Relaxed surfaces of CoNi5Ge3 (P63/mcm)

Miller indices refer to the conventional cell with roughly a = 6.9 Å, c = 5.0 Å. A slab's termination, or an adsorbate's site, needn't be the most stable one. Unless it was free, the lattice is the bulk crystal's, which may come from another functional.

A (10-10) slab (4 Co, 12 Ge and 20 Ni atoms, net moment 5.8 μB), relaxed in r2SCAN with the first 12 atoms held:
36
Lattice="5.0231 0 0 0 6.9095 0 0 0 24.0611" pbc="T T F"
Ni 0 0 11.033
Ni 2.512 0 11.033
Ge 1.256 2.319 11.006
Ge 3.767 4.59 11.006
Ni 3.767 2.283 11.067
Ni 1.256 4.626 11.067
Ni 1.256 1.171 12.994
Ni 0 3.455 13.028
Ni 2.512 3.455 13.028
Ni 3.767 5.738 12.994
Ge 3.767 1.136 13.055
Ge 1.256 5.774 13.055
Ge 1.256 2.08 6.912
Ni 3.767 2.48 6.939
Ni 1.256 4.429 6.939
Ge 3.767 4.83 6.912
Ni 0 0 7.229
Ni 2.512 0 7.229
Ge 3.767 1.236 8.949
Ge 1.256 5.674 8.949
Co 0 3.455 9.028
Co 2.512 3.455 9.028
Ni 1.256 1.118 9.103
Ni 3.767 5.791 9.103
Co 0 0 15.033
Co 2.512 0 15.033
Ni 3.767 2.337 14.958
Ni 1.256 4.573 14.958
Ge 1.256 2.219 15.112
Ge 3.767 4.69 15.112
Ni 0 3.455 16.832
Ni 2.512 3.455 16.832
Ni 1.256 0.975 17.122
Ge 3.767 1.375 17.149
Ge 1.256 5.535 17.149
Ni 3.767 5.935 17.122

A (0001) slab (6 Co, 18 Ge and 30 Ni atoms, net moment 7.3 μB), relaxed in r2SCAN with the first 21 atoms held:
54
Lattice="6.9095 0 0 -3.4547 5.9838 0 0 0 29.0894" pbc="T T F"
Co 0 0 12.033
Ni 3.455 1.995 12.033
Ni 0 3.989 12.033
Ge 2.271 0 13.289
Ni 4.567 0 13.289
Ge -1.136 1.967 13.289
Ni 1.171 2.029 13.289
Ni -2.283 3.955 13.289
Ge 2.319 4.017 13.289
Co 0 0 14.545
Ni 3.455 1.995 14.545
Ni 0 3.989 14.545
Ni 2.342 0 15.8
Ge 4.638 0 15.8
Ni -1.171 2.029 15.8
Ge 1.136 1.967 15.8
Ge -2.319 4.017 15.8
Ni 2.283 3.955 15.8
Co 0 0 17.056
Ni 3.455 1.995 17.056
Ni 0 3.989 17.056
Co 0 0 7.335
Ge 2.312 0 8.135
Ge -1.156 2.003 8.135
Ge 2.299 3.981 8.135
Ni 4.6 0 8.452
Ni 1.155 2 8.452
Ni -2.3 3.984 8.452
Ni 3.455 1.995 9.413
Ni 0 3.989 9.413
Co 0 0 9.629
Ni 2.366 0 10.69
Ni -1.183 2.049 10.69
Ni 2.272 3.935 10.69
Ge 4.647 0 10.82
Ge 1.131 1.959 10.82
Ge -2.324 4.025 10.82
Ge 2.296 0 18.273
Ge -1.148 1.989 18.273
Ge 2.307 3.995 18.273
Ni 4.609 0 18.452
Ni 1.15 1.993 18.452
Ni -2.304 3.991 18.452
Ni 3.455 1.995 19.483
Ni 0 3.989 19.483
Co 0 0 19.665
Ni 2.346 0 20.648
Ni -1.173 2.031 20.648
Ni 2.282 3.952 20.648
Ge 4.674 0 21.126
Ge 1.118 1.936 21.126
Ge -2.337 4.047 21.126
Ni 3.455 1.995 21.779
Ni 0 3.989 21.779

A (10-12) slab (10 Co, 30 Ge and 50 Ni atoms, net moment 12.5 μB), relaxed in r2SCAN with the first 32 atoms held:
90
Lattice="6.9095 0 0 0 12.979 0 0 0 25.5992" pbc="T T F"
Ni 3.455 4.755 10.87
Ni 0 11.245 10.87
Ge 1.136 0.616 11.245
Ge 2.319 7.106 11.245
Ni 5.738 0.56 11.269
Ni 4.626 7.049 11.269
Co 0 2.916 11.642
Co 3.455 9.406 11.642
Ge 5.774 5.216 12.038
Ni 1.171 5.273 12.014
Ge 4.59 11.705 12.038
Ni 2.283 11.762 12.014
Ni 3.455 1.077 12.414
Ni 0 7.566 12.414
Ge 2.271 3.402 12.8
Ni 4.567 3.402 12.8
Ge 1.183 9.892 12.8
Ni 5.797 9.892 12.8
Ni 3.455 5.727 13.186
Ni 0 12.217 13.186
Ni 1.171 1.532 13.585
Ge 5.774 1.588 13.561
Ni 2.283 8.021 13.585
Ge 4.59 8.078 13.561
Co 0 3.888 13.958
Co 3.455 10.378 13.958
Ni 5.738 6.245 14.33
Ni 4.626 12.734 14.33
Ge 1.136 6.188 14.354
Ge 2.319 12.677 14.354
Ni 3.455 2.049 14.729
Ni 0 8.538 14.729
Co 0.05 1.263 7.278
Ge 5.819 3.416 7.474
Ge 4.523 9.852 7.528
Ni 1.294 3.461 7.688
Ni 2.18 9.929 7.682
Ge 2.371 1.375 7.928
Ni 3.455 12.081 7.927
Ni 6.845 5.59 7.951
Ge 1.15 7.884 8.055
Ni 4.642 1.469 8.254
Ni 5.762 8.007 8.294
Ge 5.78 12.405 8.314
Ni 3.628 3.763 8.544
Ni 6.798 10.223 8.559
Ge 4.546 6.101 8.668
Ni 2.285 6.068 8.939
Ni 1.097 12.612 8.933
Co 3.423 8.401 9.322
Co 0.003 2.005 9.434
Ge 1.15 4.281 9.8
Ni 5.72 4.389 9.813
Ge 2.294 10.814 9.772
Ni 4.649 10.894 9.791
Ni 3.391 0.131 10.119
Ni 0.049 6.636 10.117
Ni 2.359 2.41 10.403
Ge 4.655 2.418 10.462
Ni 1.122 8.931 10.462
Ge 5.71 8.932 10.485
Ge 4.655 4.386 15.137
Ni 1.122 10.852 15.137
Ge 5.71 10.851 15.114
Ni 2.359 4.394 15.196
Ni 0.049 0.168 15.482
Ni 3.391 6.673 15.48
Ni 5.72 2.415 15.786
Ge 1.15 2.523 15.799
Ni 4.649 8.889 15.808
Ge 2.294 8.969 15.827
Co 0.003 4.799 16.166
Co 3.423 11.382 16.277
Ni 2.285 0.736 16.66
Ni 1.097 7.171 16.666
Ge 4.546 0.703 16.931
Ni 6.798 9.56 17.04
Ni 3.628 3.042 17.055
Ni 4.642 5.335 17.345
Ge 5.78 7.378 17.285
Ni 5.762 11.777 17.305
Ge 1.15 11.899 17.544
Ni 6.845 1.214 17.648
Ge 2.371 5.429 17.672
Ni 3.455 7.703 17.672
Ni 1.294 3.343 17.911
Ni 2.18 9.854 17.917
Ge 5.819 3.388 18.125
Ge 4.523 9.931 18.071
Co 0.05 5.541 18.321

A (10-11) slab (6 Co, 18 Ge and 30 Ni atoms, net moment 7.5 μB), relaxed in r2SCAN with the first 21 atoms held:
54
Lattice="6.9095 0 0 3.4547 7.8126 0 0 0 25.2412" pbc="T T F"
Ni 4.567 5.652 10.537
Ge 9.181 5.652 10.537
Ni 3.455 3.317 10.857
Ni 2.283 1.008 11.156
Ge 4.59 0.961 11.196
Co 6.909 6.459 11.498
Ge 5.774 4.145 11.801
Ni 8.081 4.098 11.841
Ni 6.909 1.789 12.14
Ge 4.638 7.267 12.46
Ni 9.252 7.267 12.46
Ni 3.455 4.932 12.781
Ge 2.319 2.575 13.119
Ni 4.626 2.623 13.08
Co 3.455 0.261 13.422
Ge 8.045 5.76 13.725
Ni 5.738 5.713 13.765
Ni 6.909 3.404 14.063
Ni 1.112 1.069 14.384
Ge 5.726 1.069 14.384
Ni 3.455 6.546 14.705
Ni 7.045 7.763 7.272
Ge 8.012 5.593 7.382
Ni 5.672 5.697 7.498
Ge 5.742 0.994 7.813
Co 6.866 3.292 7.81
Ni 1.184 0.915 7.967
Ni 3.337 6.371 8.317
Ge 4.583 3.905 8.404
Ni 2.322 4.102 8.643
Ni 3.49 1.741 8.92
Ge 5.74 7.195 9.252
Ni 8.119 7.3 9.346
Co 6.911 4.867 9.634
Ge 1.167 2.473 9.767
Ni 5.737 2.519 9.966
Ni 6.938 0.178 10.23
Ge 4.536 4.242 15.089
Ni 2.186 4.305 15.191
Co 3.491 1.918 15.336
Ni 8.113 7.242 15.63
Ge 5.785 7.352 15.592
Ni 6.751 5.071 15.905
Ge 1.238 2.479 16.368
Ni 5.828 2.724 16.393
Ni 6.759 0.393 16.609
Ni 4.619 6.043 17.033
Co 3.538 3.567 17.252
Ge 9.299 5.954 17.267
Ni 2.277 0.796 17.51
Ge 4.57 1.106 17.558
Ni 8.014 4.179 17.83
Ni 7.05 6.578 17.773
Ge 5.762 4.439 18.155
